Relaxed point defects in Cu2CdSiTe2Se2 (C2)

Each is one defect in a periodic cell, named by the atoms that it adds and removes. Nearby atoms may have rearranged, and its site needn't be the most stable one. Unless it was free, the lattice is the bulk crystal's, which may come from another functional.

Cd in place of one Te atom (Cd7Cu12Se12Si6Te11, charge -4), loosely relaxed in r2SCAN+rVV10:
48
Lattice="-3.6326 8.883 -5.3158 3.6326 8.883 5.3158 5.3828 0 -10.5085" pbc="T T T"
Se 2.488 7.284 -13.65
Cu 2.953 8.536 -11.756
Cd 1.658 10.816 -11.444
Cd 5.153 11.78 -10.614
Cd -0.298 9.273 -10.38
Te 2.786 13.088 -10.004
Te 3.181 7.483 -9.549
Cu 1.295 5.744 -9.106
Cu 1.059 11.372 -9.007
Se 5.861 4.637 -8.769
Se 5.933 10.237 -8.489
Se -0.444 7.26 -8.423
Si 3.929 15.099 -8.164
Si 4.192 3.193 -8
Si 4.064 9.064 -7.773
Se 2.175 4.303 -7.417
Se 2.171 10.253 -7.194
Cu 6.527 5.753 -6.753
Cu 6.497 11.806 -6.762
Cu 0.285 8.773 -6.681
Te 4.801 13.596 -6.131
Te -1.475 10.549 -6.044
Te 4.917 7.565 -5.889
Cd 2.735 5.834 -5.312
Cd -3.484 8.763 -5.223
Cd 2.909 11.852 -5.113
Te 7.085 10.579 -4.623
Te 0.737 7.602 -4.484
Te 0.605 13.43 -4.53
Cu -1.078 5.898 -3.924
Cu -1.408 11.909 -3.851
Cu 5.524 8.768 -3.689
Se 3.687 10.232 -3.207
Se 3.243 4.346 -3.078
Si 1.444 9.528 -2.706
Si 1.33 3.121 -2.639
Si 1.333 14.906 -2.604
Se -0.593 4.306 -2.188
Se -1.205 10.324 -2.057
Se 5.913 7.518 -1.717
Cu 3.952 11.76 -1.385
Cu 4.014 6.024 -1.339
Te 2.138 7.74 -0.819
Te 2.047 13.378 -0.693
Cd -0.079 6.194 -0.371
Te 4.313 10.454 0.798
Cu 2.467 8.788 1.504
Se 3.067 7.223 3.274

Cd in place of one Te atom (Cd7Cu12Se12Si6Te11, charge +1, atomic moments summing to 0.6 μB), relaxed in r2SCAN+rVV10:
48
Lattice="-3.6326 8.883 -5.3158 3.6326 8.883 5.3158 5.3828 0 -10.5085" pbc="T T T"
Se 2.246 7.311 -13.752
Cu 3.108 8.687 -12.027
Cd 1.284 10.545 -11.117
Cd -0.781 8.753 -10.49
Te 3.275 13.498 -9.886
Te 3.264 7.585 -9.788
Cu 1.476 5.89 -9.096
Cu 1.576 11.957 -8.816
Se 5.978 4.389 -8.443
Se -0.361 7.252 -8.372
Se 6.015 10.26 -8.409
Si 4.114 3.124 -7.857
Si 4.103 9.063 -7.895
Si 3.998 14.944 -7.884
Se 2.157 4.332 -7.413
Se 2.159 10.223 -7.359
Cu 6.594 5.943 -6.745
Cu 0.259 8.866 -6.716
Cu 6.618 11.842 -6.709
Te 4.812 7.596 -5.972
Te -1.508 10.561 -6.039
Te 4.81 13.502 -5.979
Cd 2.677 5.885 -5.339
Cd 2.72 11.77 -5.231
Te 0.616 13.516 -4.579
Te 0.581 7.585 -4.543
Te 6.926 10.587 -4.492
Cu -1.197 11.861 -3.867
Cu -1.241 5.949 -3.839
Cu 5.139 8.9 -3.799
Se 3.258 4.378 -3.191
Se 3.247 10.257 -3.111
Si 1.375 3.119 -2.656
Si 1.336 9.043 -2.623
Si 1.342 14.938 -2.617
Se -0.541 4.331 -2.189
Se 5.788 7.355 -2.056
Se -0.617 10.281 -2.14
Cu 3.937 5.93 -1.459
Cu 3.915 11.845 -1.426
Te 2.113 7.579 -0.718
Te 2.108 13.494 -0.686
Cd -0.003 5.856 -0.064
Cd 0.028 11.76 -0.007
Te 4.359 10.523 0.709
Cu 2.523 8.884 1.428
Se 3.096 7.314 3.166
Cd 3.606 8.875 5.258

Cd in place of one Te atom (Cd7Cu12Se12Si6Te11, charge -1, atomic moments summing to 0.5 μB), relaxed in r2SCAN+rVV10:
48
Lattice="-3.6326 8.883 -5.3158 3.6326 8.883 5.3158 5.3828 0 -10.5085" pbc="T T T"
Se 2.238 7.309 -13.791
Cu 3.235 8.598 -12.08
Cd 1.691 10.677 -11.324
Cd 5.314 5.998 -10.606
Cd 5.311 11.733 -10.541
Te 3.161 7.618 -9.776
Cd -0.3 9.609 -9.783
Te 3.128 13.333 -9.835
Cu 1.438 5.826 -9.09
Cu 1.323 11.654 -8.941
Se 5.912 4.439 -8.576
Se -0.414 7.227 -8.455
Se 5.963 10.221 -8.444
Si 4.162 3.013 -7.949
Si 4.059 9.045 -7.851
Si 3.901 15.005 -7.913
Se 2.187 4.254 -7.455
Se 2.194 10.241 -7.204
Cu 0.242 8.831 -6.779
Cu 6.551 11.841 -6.778
Cu 6.541 5.8 -6.704
Te -1.534 10.557 -6.068
Te 4.815 7.54 -5.957
Te 4.805 13.54 -6.033
Cd 2.693 5.78 -5.359
Cd 2.79 11.832 -5.145
Te 0.618 7.549 -4.59
Te 6.887 10.562 -4.607
Te 0.606 13.5 -4.588
Cu -1.251 5.953 -3.905
Cu -1.258 11.877 -3.891
Cu 5.223 8.798 -3.751
Se 3.233 4.387 -3.115
Se 3.342 10.218 -3.124
Si 1.4 9.046 -2.686
Si 1.289 3.186 -2.64
Si 1.328 14.924 -2.627
Se -0.612 4.401 -2.167
Se -0.586 10.258 -2.204
Se 5.875 7.494 -1.874
Cu 4.044 6 -1.452
Cu 3.941 11.809 -1.411
Te 2.131 7.589 -0.748
Te 2.072 13.433 -0.713
Te 4.257 10.536 0.785
Cu 2.476 8.818 1.469
Se 3.041 7.226 3.191
Cd 3.591 8.852 5.234

Cd in place of one Te atom (Cd7Cu12Se12Si6Te11, charge -3, atomic moments summing to 0.6 μB), loosely relaxed in r2SCAN+rVV10:
48
Lattice="-3.6326 8.883 -5.3158 3.6326 8.883 5.3158 5.3828 0 -10.5085" pbc="T T T"
Se 2.341 7.222 -13.763
Cu 2.938 8.492 -11.904
Cd 1.657 10.816 -11.401
Cd 5.212 11.745 -10.596
Cd -0.299 9.347 -10.261
Te 2.957 13.26 -9.875
Te 3.187 7.51 -9.651
Cu 1.342 5.805 -9.066
Cu 1.191 11.514 -8.974
Se 5.869 4.619 -8.699
Se 5.958 10.229 -8.474
Se -0.445 7.264 -8.438
Si 4.171 3.202 -7.953
Si 3.948 14.956 -7.979
Si 4.067 9.05 -7.828
Se 2.158 4.316 -7.408
Se 2.175 10.226 -7.216
Cu 6.56 11.804 -6.762
Cu 6.536 5.79 -6.721
Cu 0.275 8.767 -6.689
Te -1.467 10.559 -6.059
Te 4.816 13.517 -6.028
Te 4.867 7.568 -5.926
Cd 2.666 5.871 -5.308
Cd -3.531 8.803 -5.324
Cd 2.845 11.777 -5.103
Te 7.066 10.593 -4.589
Te 0.666 7.625 -4.463
Te 0.603 13.418 -4.547
Cu -1.137 5.89 -3.942
Cu -1.408 11.909 -3.879
Cu 5.481 8.764 -3.74
Se 3.661 10.199 -3.191
Se 3.246 4.368 -3.104
Si 1.431 9.504 -2.658
Si 1.334 3.14 -2.649
Si 1.333 14.899 -2.626
Se -0.58 4.34 -2.187
Se -1.273 10.381 -2.034
Se 5.93 7.445 -1.822
Cu 4.038 5.986 -1.375
Cu 3.959 11.755 -1.403
Te 2.178 7.701 -0.825
Te 2.059 13.373 -0.725
Cd -0.01 6.143 -0.295
Te 4.302 10.473 0.791
Cu 2.472 8.782 1.465
Se 3.063 7.222 3.23

Cd in place of one Si atom (Cd7Cu12Se12Si5Te12, charge -2), loosely relaxed in r2SCAN+rVV10:
48
Lattice="-3.6326 8.883 -5.3158 3.6326 8.883 5.3158 5.3828 0 -10.5085" pbc="T T T"
Se 2.306 7.321 -13.701
Cu 2.987 8.8 -11.918
Te 1.236 10.425 -11.1
Cd -0.911 8.841 -10.565
Cd 5.203 11.734 -10.544
Cd 5.357 17.725 -10.511
Te 3.349 7.463 -9.788
Te 3.206 13.528 -9.771
Cu 1.407 5.957 -9.117
Cu 1.488 11.784 -8.995
Se 5.897 10.225 -8.457
Se 6.248 4.418 -8.378
Se -0.426 7.339 -8.422
Cd 4.039 3.149 -7.881
Si 4.039 8.965 -7.882
Si 4.038 14.985 -7.881
Se 1.83 4.419 -7.385
Se 2.182 10.225 -7.307
Cu 6.59 11.782 -6.767
Cu 0.265 8.875 -6.72
Cu 6.672 5.958 -6.648
Te 4.729 7.464 -5.976
Te -1.521 10.552 -6.02
Te 4.873 13.527 -5.992
Cd 2.58 5.748 -5.326
Cd 2.873 11.734 -5.219
Te 6.842 10.425 -4.661
Te 0.754 13.486 -4.59
Te 0.58 7.565 -4.549
Cu -1.052 11.832 -3.868
Cu -1.229 5.904 -3.833
Cu 5.09 8.799 -3.845
Se 3.248 4.343 -3.124
Se 3.266 10.206 -3.085
Si 1.348 3.121 -2.628
Si 1.347 9.009 -2.627
Si 1.348 14.961 -2.627
Se -0.572 10.206 -2.17
Se -0.553 4.341 -2.13
Se 5.771 7.322 -2.061
Cu 3.924 5.904 -1.421
Cu 3.746 11.833 -1.388
Te 2.117 7.565 -0.706
Te 1.941 13.486 -0.664
Cd 0.118 5.746 0.071
Te 4.218 10.552 0.764
Cu 2.431 8.875 1.464
Se 3.122 7.34 3.168

Si in place of one Se atom (Cd6Cu12Se11Si7Te12, charge -2), relaxed in r2SCAN+rVV10:
48
Lattice="-3.6326 8.883 -5.3158 3.6326 8.883 5.3158 5.3828 0 -10.5085" pbc="T T T"
Cd 1.762 8.849 -15.797
Se 2.305 7.292 -13.68
Cu 2.949 8.879 -11.974
Te 1.093 10.495 -11.287
Cd 5.292 11.75 -10.555
Cd 5.416 5.599 -10.228
Te 3.267 13.569 -9.857
Te 3.322 7.585 -9.809
Cu 1.508 11.836 -9.163
Cu 1.557 5.898 -9.061
Se -0.368 7.254 -8.454
Se 5.925 10.272 -8.4
Si 6.146 4.291 -8.229
Si 4.181 3.226 -7.915
Si 4.023 9.045 -7.894
Si 4.034 14.931 -7.861
Se 2.103 4.27 -7.39
Se 2.143 10.307 -7.397
Cu 0.298 8.861 -6.784
Cu 6.543 5.94 -6.748
Cu 6.648 11.79 -6.665
Te -1.493 10.531 -6.062
Te 4.768 7.607 -5.949
Te 4.854 13.489 -5.94
Cd 2.691 5.803 -5.332
Cd 2.743 11.774 -5.238
Cd 2.68 17.666 -5.25
Te 0.609 7.571 -4.582
Te 0.611 13.465 -4.556
Te 6.924 10.533 -4.454
Cu -1.204 5.914 -3.852
Cu -1.286 11.799 -3.853
Cu 5.125 8.872 -3.761
Se 3.243 4.325 -3.159
Se 3.242 10.234 -3.111
Si 1.326 3.117 -2.651
Si 1.353 8.985 -2.605
Si 1.332 14.958 -2.641
Se -0.547 10.222 -2.181
Se -0.545 4.352 -2.149
Se 5.741 7.265 -2.062
Cu 3.862 5.877 -1.414
Cu 3.853 11.813 -1.409
Te 2.028 7.503 -0.699
Te 2.046 13.488 -0.702
Te 4.191 10.512 0.759
Cu 2.386 8.83 1.455
Se 3.098 7.333 3.203

Si in place of one Se atom (Cd6Cu12Se11Si7Te12, charge -1, atomic moments summing to 0.6 μB), loosely relaxed in r2SCAN+rVV10:
48
Lattice="-3.6326 8.883 -5.3158 3.6326 8.883 5.3158 5.3828 0 -10.5085" pbc="T T T"
Se 2.309 7.281 -13.685
Cu 2.934 8.894 -11.997
Te 1.085 10.493 -11.282
Cd 5.33 11.747 -10.522
Cd 5.383 17.71 -10.47
Cd 5.383 5.665 -10.296
Te 3.302 7.598 -9.834
Te 3.268 13.523 -9.828
Cu 1.535 5.915 -9.089
Cu 1.489 11.806 -9.134
Se -0.353 7.293 -8.425
Se 5.923 10.256 -8.379
Si 6.074 4.319 -8.302
Si 4.122 3.177 -7.911
Si 4.013 9.028 -7.902
Si 4.028 14.944 -7.871
Se 2.097 4.29 -7.411
Se 2.121 10.27 -7.377
Cu 6.683 5.9 -6.748
Cu 0.242 8.889 -6.716
Cu 6.626 11.81 -6.673
Te 4.792 7.512 -6.014
Te -1.545 10.586 -5.981
Te 4.826 13.497 -5.954
Cd 2.667 5.783 -5.304
Cd 2.742 11.748 -5.244
Cd 2.661 17.659 -5.244
Te 0.606 7.562 -4.563
Te 0.661 13.512 -4.563
Te 6.91 10.523 -4.482
Cu -1.206 5.902 -3.864
Cu 5.135 8.809 -3.823
Cu -1.172 11.898 -3.781
Se 3.244 4.318 -3.135
Se 3.264 10.202 -3.136
Si 1.315 3.131 -2.627
Si 1.355 8.996 -2.614
Si 1.374 14.964 -2.624
Se -0.546 10.235 -2.155
Se -0.566 4.361 -2.144
Se 5.741 7.269 -2.069
Cu 3.859 5.893 -1.418
Cu 3.879 11.789 -1.432
Te 2.033 7.522 -0.703
Te 2.074 13.467 -0.71
Te 4.197 10.526 0.776
Cu 2.39 8.849 1.447
Se 3.131 7.343 3.181

Si in place of one Te atom (Cd6Cu12Se12Si7Te11, charge -2), relaxed in r2SCAN+rVV10:
48
Lattice="-3.6326 8.883 -5.3158 3.6326 8.883 5.3158 5.3828 0 -10.5085" pbc="T T T"
Se 2.333 7.303 -13.688
Cu 2.695 8.992 -11.989
Si 1.346 10.641 -11.252
Cd -0.559 9.086 -10.708
Cd 5.351 5.838 -10.478
Cd 5.281 11.735 -10.544
Cd 5.359 17.69 -10.49
Te 3.258 7.603 -9.841
Te 3.187 13.436 -9.765
Cu 1.337 11.686 -9.247
Cu 1.481 5.909 -9.092
Se -0.416 7.311 -8.51
Se 5.922 4.329 -8.396
Se 5.922 10.247 -8.387
Si 4.014 9.016 -7.883
Si 4.022 14.979 -7.922
Si 4.125 2.975 -7.667
Se 2.157 4.307 -7.422
Se 2.114 10.248 -7.395
Cu 0.251 8.822 -6.758
Cu 6.569 11.808 -6.656
Cu 6.601 5.84 -6.649
Te 4.797 7.552 -5.958
Te -1.536 10.528 -6.025
Te 4.785 13.508 -5.978
Cd 2.695 5.776 -5.298
Cd 2.722 11.738 -5.263
Te 0.62 7.555 -4.563
Te 0.6 13.468 -4.549
Te 6.947 10.562 -4.447
Cu -1.205 5.894 -3.85
Cu 5.184 8.837 -3.771
Cu -1.225 11.811 -3.816
Se 3.237 4.319 -3.111
Se 3.301 10.236 -3.129
Si 1.324 3.102 -2.642
Si 1.356 9.058 -2.643
Si 1.362 14.959 -2.638
Se -0.575 4.327 -2.126
Se -0.615 10.184 -2.142
Se 5.774 7.306 -2.015
Cu 3.898 5.904 -1.407
Cu 3.923 11.823 -1.407
Te 2.078 7.571 -0.71
Te 2.06 13.458 -0.703
Te 4.263 10.494 0.763
Cu 2.429 8.862 1.476
Se 3.069 7.274 3.192

Si in place of one Te atom (Cd6Cu12Se12Si7Te11, charge -1, atomic moments summing to 0.6 μB), loosely relaxed in r2SCAN+rVV10:
48
Lattice="-3.6326 8.883 -5.3158 3.6326 8.883 5.3158 5.3828 0 -10.5085" pbc="T T T"
Se 2.293 7.331 -13.658
Cu 2.824 8.992 -11.934
Si 1.328 10.606 -11.288
Cd -0.636 9.14 -10.62
Cd 5.358 5.843 -10.499
Cd 5.336 11.75 -10.537
Cd 5.369 17.68 -10.515
Te 3.253 7.587 -9.811
Te 3.204 13.439 -9.796
Cu 1.4 11.642 -9.213
Cu 1.466 5.896 -9.077
Se -0.415 7.315 -8.515
Se 5.919 4.331 -8.406
Se 5.932 10.253 -8.384
Si 4.032 9.023 -7.88
Si 4.003 14.969 -7.885
Si 4.111 2.991 -7.716
Se 2.15 4.291 -7.409
Se 2.114 10.221 -7.378
Cu 0.234 8.813 -6.754
Cu 6.584 5.852 -6.671
Cu 6.586 11.808 -6.651
Te 4.794 7.558 -5.958
Te -1.54 10.531 -6.035
Te 4.789 13.497 -5.968
Cd 2.679 5.805 -5.309
Cd 2.708 11.751 -5.254
Te 0.595 7.551 -4.561
Te 0.594 13.475 -4.557
Te 6.947 10.534 -4.448
Cu -1.245 5.916 -3.836
Cu 5.17 8.824 -3.763
Cu -1.233 11.82 -3.832
Se 3.25 4.291 -3.164
Se 3.294 10.24 -3.131
Si 1.37 9.038 -2.655
Si 1.356 14.967 -2.651
Si 1.319 3.107 -2.649
Se -0.559 10.221 -2.151
Se -0.576 4.338 -2.134
Se 5.784 7.334 -1.989
Cu 3.936 5.881 -1.449
Cu 3.902 11.822 -1.401
Te 2.099 7.547 -0.734
Te 2.075 13.494 -0.707
Te 4.205 10.499 0.774
Cu 2.402 8.827 1.468
Se 3.061 7.267 3.187

Si in place of one Cu atom (Cd6Cu11Se12Si7Te12, charge +3), loosely relaxed in r2SCAN+rVV10:
48
Lattice="-3.6326 8.883 -5.3158 3.6326 8.883 5.3158 5.3828 0 -10.5085" pbc="T T T"
Se 2.306 7.238 -13.66
Cu 2.899 8.893 -12.021
Te 1.143 10.528 -11.248
Cd 5.371 11.859 -10.401
Cd 5.29 17.581 -10.415
Te 3.289 7.569 -9.858
Te 3.234 13.509 -9.788
Cu 1.489 5.921 -9.102
Cu 1.465 11.824 -9.082
Se 6.026 4.316 -8.396
Se -0.39 7.276 -8.427
Se 5.925 10.254 -8.386
Si 3.998 2.993 -7.892
Si 4.036 9.008 -7.919
Si 3.999 14.946 -7.856
Se 2.201 4.347 -7.426
Se 2.101 10.2 -7.442
Cu 6.683 5.897 -6.668
Cu 0.311 8.79 -6.684
Cu 6.507 11.818 -6.672
Te 4.815 7.525 -6.023
Te -1.56 10.487 -6.032
Te 4.742 13.497 -5.933
Cd 2.723 5.836 -5.269
Cd 2.798 11.616 -5.345
Cd 2.68 17.665 -5.251
Te 0.661 13.482 -4.577
Te 0.573 7.509 -4.522
Te 6.881 10.492 -4.528
Si -1.179 11.842 -3.885
Cu -1.234 5.835 -3.802
Cu 5.114 8.773 -3.817
Se 3.257 4.348 -3.112
Se 3.324 10.264 -3.134
Si 1.323 3.207 -2.657
Si 1.436 9.034 -2.718
Si 1.363 14.977 -2.513
Se -0.591 10.304 -2.158
Se -0.604 4.305 -2.078
Se 5.725 7.279 -2.041
Cu 3.819 5.924 -1.428
Cu 4.007 11.823 -1.414
Te 2.104 7.673 -0.695
Te 2.149 13.445 -0.686
Cd 0.023 5.919 -0.097
Te 4.253 10.543 0.804
Cu 2.431 8.912 1.505
Se 3.092 7.321 3.175

Si in place of one Cu atom (Cd6Cu11Se12Si7Te12, charge +2, atomic moments summing to 0.6 μB), relaxed in r2SCAN+rVV10:
48
Lattice="-3.6326 8.883 -5.3158 3.6326 8.883 5.3158 5.3828 0 -10.5085" pbc="T T T"
Se 2.319 7.248 -13.678
Cu 2.945 8.884 -12.038
Te 1.181 10.56 -11.307
Cd 5.377 11.789 -10.44
Cd 5.359 17.643 -10.442
Te 3.227 7.604 -9.837
Te 3.261 13.494 -9.81
Cu 1.467 5.916 -9.093
Cu 1.483 11.809 -9.106
Se 5.799 4.53 -8.434
Se -0.413 7.282 -8.434
Se 5.94 10.227 -8.383
Si 3.981 3.103 -7.897
Si 4.034 9.013 -7.898
Si 4.029 14.933 -7.875
Se 2.11 4.339 -7.405
Se 2.114 10.225 -7.422
Cu 6.625 5.924 -6.657
Cu 0.322 8.794 -6.698
Cu 6.528 11.795 -6.671
Te 4.792 7.568 -5.963
Te -1.514 10.522 -6.044
Te 4.766 13.483 -5.937
Cd 2.707 5.833 -5.288
Cd 2.781 11.62 -5.288
Cd 2.721 17.693 -5.269
Te 0.65 13.463 -4.571
Te 0.595 7.516 -4.523
Te 6.922 10.524 -4.506
Cu -1.215 5.853 -3.815
Cu 5.165 8.817 -3.772
Si -1.296 11.874 -3.763
Se 3.266 4.326 -3.154
Se 3.319 10.223 -3.108
Si 1.337 3.174 -2.668
Si 1.469 8.948 -2.641
Si 1.333 14.965 -2.546
Se -0.599 4.289 -2.118
Se -0.456 10.164 -2.082
Se 5.767 7.27 -2.047
Cu 3.904 5.86 -1.454
Cu 3.928 11.806 -1.408
Te 2.167 7.545 -0.675
Te 2.117 13.463 -0.687
Cd -0.069 5.981 -0.178
Te 4.249 10.522 0.784
Cu 2.435 8.873 1.482
Se 3.074 7.317 3.195

Si in place of one Cd atom (Cd5Cu12Se12Si7Te12, charge +2), relaxed in r2SCAN+rVV10:
48
Lattice="-3.6326 8.883 -5.3158 3.6326 8.883 5.3158 5.3828 0 -10.5085" pbc="T T T"
Se 2.259 7.283 -13.696
Cu 2.935 8.832 -11.99
Te 1.191 10.591 -11.322
Te 3.408 7.44 -9.894
Te 3.263 13.502 -9.852
Cu 1.5 5.883 -9.161
Cu 1.502 11.819 -9.103
Se 5.928 4.455 -8.577
Se -0.325 7.31 -8.461
Se 6.007 10.267 -8.398
Si 3.987 3.112 -7.964
Si 4.138 9.016 -7.885
Si 3.981 14.954 -7.897
Se 2.18 10.171 -7.483
Se 2.115 4.33 -7.418
Cu 6.624 5.901 -6.752
Cu 0.322 8.827 -6.726
Cu 6.604 11.858 -6.661
Te 4.813 7.535 -5.971
Te -1.484 10.496 -5.999
Te 4.731 13.451 -5.999
Cd 2.696 5.807 -5.26
Cd 2.697 11.638 -5.261
Cd 2.697 17.724 -5.26
Te 0.578 7.533 -4.544
Te 6.879 10.495 -4.523
Te 0.664 13.451 -4.523
Cu -1.21 11.859 -3.862
Cu -1.234 5.901 -3.76
Cu 5.07 8.829 -3.789
Se 3.279 4.328 -3.103
Se 3.213 10.174 -3.035
Si 1.407 3.113 -2.556
Si 1.256 9.017 -2.635
Si 1.413 14.953 -2.622
Se 5.717 7.307 -2.057
Se -0.613 10.268 -2.125
Se -0.533 4.456 -1.94
Cu 3.89 5.883 -1.361
Cu 3.894 11.821 -1.413
Te 2.133 13.505 -0.664
Te 1.984 7.44 -0.625
Si 0.004 5.84 -0.004
Cd 0.007 11.788 -0.007
Cd 0.007 17.677 -0.006
Te 4.205 10.589 0.805
Cu 2.458 8.831 1.471
Se 3.134 7.281 3.179

Cd in place of one Cu atom (Cd13Cu23Se24Si12Te24, charge +1), relaxed in r2SCAN+rVV10:
96
Lattice="-0.9413 8.883 -10.57 12.648 -5.922 0.123 -7.2653 -5.922 -10.6316" pbc="T T T"
Se -7.658 1.344 -19.081
Se -1.323 -1.592 -19.008
Se 1.156 1.362 -17.949
Se -5.094 4.2 -17.835
Cu -0.677 -0.044 -17.295
Cu 5.581 -3.057 -17.221
Te -2.456 1.616 -16.57
Te 3.854 -1.318 -16.525
Cd -4.592 -0.083 -15.902
Cd 1.738 -3.058 -15.833
Cd 1.738 2.879 -15.824
Cd 8.095 -0.041 -15.666
Te -0.35 -1.332 -15.114
Te 5.955 -4.306 -15.033
Te 5.96 1.641 -15.036
Cu -2.155 -2.993 -14.406
Cu -2.147 2.951 -14.419
Cu 4.141 -5.954 -14.342
Cu 4.16 -0.033 -14.335
Se -4.01 -1.594 -13.762
Se 2.305 -4.545 -13.689
Se 2.316 1.379 -13.697
Se -4.001 4.316 -13.723
Si -5.935 -2.795 -13.32
Si 0.414 -5.79 -13.211
Si 0.416 0.148 -13.212
Si 6.73 -2.82 -13.136
Se 4.804 -7.537 -12.654
Se -1.491 -4.567 -12.714
Se -1.473 1.394 -12.722
Se 4.83 -1.601 -12.639
Cu -3.302 -6.007 -12.068
Cu -3.346 0.024 -12.12
Cu 2.937 -8.902 -11.988
Cu 2.962 -2.976 -11.99
Cu 2.964 2.944 -11.987
Cu 9.28 -0.018 -11.912
Te -5.224 -4.421 -11.501
Te 1.148 -7.239 -11.271
Te 1.186 -1.295 -11.282
Te 1.17 4.607 -11.275
Te 7.492 -4.283 -11.212
Te 7.481 1.64 -11.204
Cd 5.32 -5.934 -10.605
Cd -0.84 -3.106 -10.605
Cd -0.943 2.893 -10.576
Cd 5.371 -0.085 -10.509
Cd 5.381 5.828 -10.509
Cd 11.606 2.812 -10.441
Te -3.051 -7.249 -9.857
Te -2.859 -1.223 -9.937
Te 3.257 -10.193 -9.804
Te 3.238 -4.26 -9.797
Te 3.284 1.65 -9.805
Te 9.597 -1.325 -9.74
Cu 1.466 -5.952 -9.087
Cd -4.869 -2.981 -9.143
Cu 1.486 -0.009 -9.094
Cu 1.476 5.887 -9.088
Cu 7.793 -2.986 -9.029
Cu 7.793 2.926 -9.02
Se -0.378 -4.55 -8.419
Se 5.943 -1.587 -8.377
Se -0.364 1.39 -8.438
Se 5.771 -7.346 -8.339
Si 3.979 -8.753 -7.859
Si -2.24 -5.83 -7.933
Si 4.042 -2.809 -7.882
Si -2.26 0.187 -7.911
Si 4.042 3.103 -7.881
Si 10.348 0.126 -7.813
Se 2.136 -1.586 -7.399
Se 2.137 4.325 -7.388
Se 8.46 -4.552 -7.331
Se 8.454 1.359 -7.326
Cu 0.289 -2.976 -6.73
Cu 6.584 -0.016 -6.673
Cu 0.27 2.954 -6.737
Cu 6.61 -5.893 -6.598
Te -1.514 -1.319 -6.028
Te 4.792 1.643 -5.957
Te 4.773 -4.264 -5.944
Te 11.114 -1.324 -5.891
Cd 2.69 -0.085 -5.268
Cd 9.005 -3.042 -5.182
Te 0.59 -4.273 -4.553
Te 0.577 1.64 -4.579
Te 6.904 -1.32 -4.495
Cu 5.117 -2.99 -3.764
Cu -1.217 -0.024 -3.841
Se 9.577 -4.554 -3.061
Se 3.251 -1.604 -3.144
Si 7.676 -5.773 -2.55
Si 1.35 -2.822 -2.627
Se -0.571 -1.611 -2.157
Se 5.768 -4.558 -2.069

One Cu vacancy (Cd12Cu23Se24Si12Te24, charge -1), relaxed in r2SCAN+rVV10:
95
Lattice="-0.9413 8.883 -10.57 12.648 -5.922 0.123 -7.2653 -5.922 -10.6316" pbc="T T T"
Se -7.638 1.395 -19.074
Se -1.321 -1.591 -19.005
Cu 5.727 -2.941 -17.261
Cu -0.657 -0.033 -17.289
Te -2.462 1.617 -16.571
Te 3.862 -1.317 -16.543
Cd -4.593 5.782 -15.985
Cd -4.586 -0.088 -15.875
Cd 1.765 -3.044 -15.827
Cd 1.738 2.881 -15.821
Te 5.971 -4.259 -15.07
Te -0.352 -1.338 -15.105
Cu -2.164 -3.003 -14.387
Cu 4.177 -0.023 -14.355
Cu -2.163 2.922 -14.388
Cu 4.177 -5.94 -14.348
Se -4.014 -1.585 -13.751
Se -4.021 4.347 -13.773
Se 2.31 -4.552 -13.684
Se 2.311 1.363 -13.685
Si 0.396 -5.766 -13.181
Si -5.896 -2.849 -13.24
Si 0.41 0.128 -13.184
Si 6.74 -2.823 -13.129
Se 4.847 -7.514 -12.653
Se -1.515 -4.563 -12.675
Se -1.505 1.336 -12.692
Se 4.826 -1.598 -12.644
Cu 2.981 -8.897 -11.983
Cu -3.454 -5.889 -12.015
Cu 2.956 -2.975 -11.978
Cu -3.315 -0.101 -11.963
Cu 2.956 2.946 -11.984
Cu 9.287 -0.011 -11.932
Te 1.171 -7.243 -11.273
Te 1.128 -1.345 -11.255
Te 1.149 4.605 -11.273
Te 7.5 -4.304 -11.223
Te -5.116 -4.127 -11.236
Te 7.485 1.652 -11.216
Cd -7.188 -5.919 -10.642
Cd -0.951 2.866 -10.576
Cd 5.404 -6.061 -10.457
Cd -1.057 -3 -10.528
Cd 5.379 -0.085 -10.52
Cd 5.376 5.833 -10.519
Te -3.03 -7.239 -9.861
Te 3.289 -10.191 -9.793
Te 3.298 -4.293 -9.807
Te -3.199 -1.383 -9.763
Te 9.597 -1.318 -9.75
Te 3.273 1.638 -9.801
Cu 1.475 -5.942 -9.089
Cu 1.467 -0.034 -9.084
Cu 1.481 5.912 -9.094
Cu 7.794 -2.991 -9.043
Cu 7.812 2.952 -9.035
Se 5.992 -7.606 -8.393
Se -0.389 -4.56 -8.435
Se 5.939 -1.589 -8.379
Se -0.385 1.377 -8.436
Si -2.296 0.13 -7.98
Si 4.059 -8.696 -7.886
Si -2.297 -5.787 -7.909
Si 4.036 -2.826 -7.884
Si 4.041 3.103 -7.879
Si 10.377 0.157 -7.84
Se -4.162 -4.534 -7.578
Se 2.126 -7.513 -7.378
Se 2.128 -1.607 -7.381
Se 2.135 4.33 -7.393
Se 8.449 -4.558 -7.324
Se 8.464 1.368 -7.336
Cu 6.57 -5.986 -6.725
Cu 0.24 -2.976 -6.729
Cu 6.601 -0.019 -6.671
Cu 0.266 2.949 -6.732
Te 4.8 -4.289 -5.963
Te -1.552 -1.304 -6.015
Te 4.793 1.638 -5.953
Te 11.115 -1.307 -5.906
Cd 2.676 -0.088 -5.253
Cd 9.006 -3.043 -5.211
Te 0.59 1.646 -4.554
Te 6.927 -7.248 -4.508
Te 0.577 -4.275 -4.539
Te 6.913 -1.309 -4.48
Cu 5.1 -2.973 -3.785
Cu -1.214 -0.016 -3.835
Se 9.573 -4.539 -3.061
Se 3.246 -1.575 -3.102
Si 7.674 -5.783 -2.585
Si 1.34 -2.805 -2.624
Se 5.766 -4.559 -2.087
Se -0.548 -1.568 -2.108
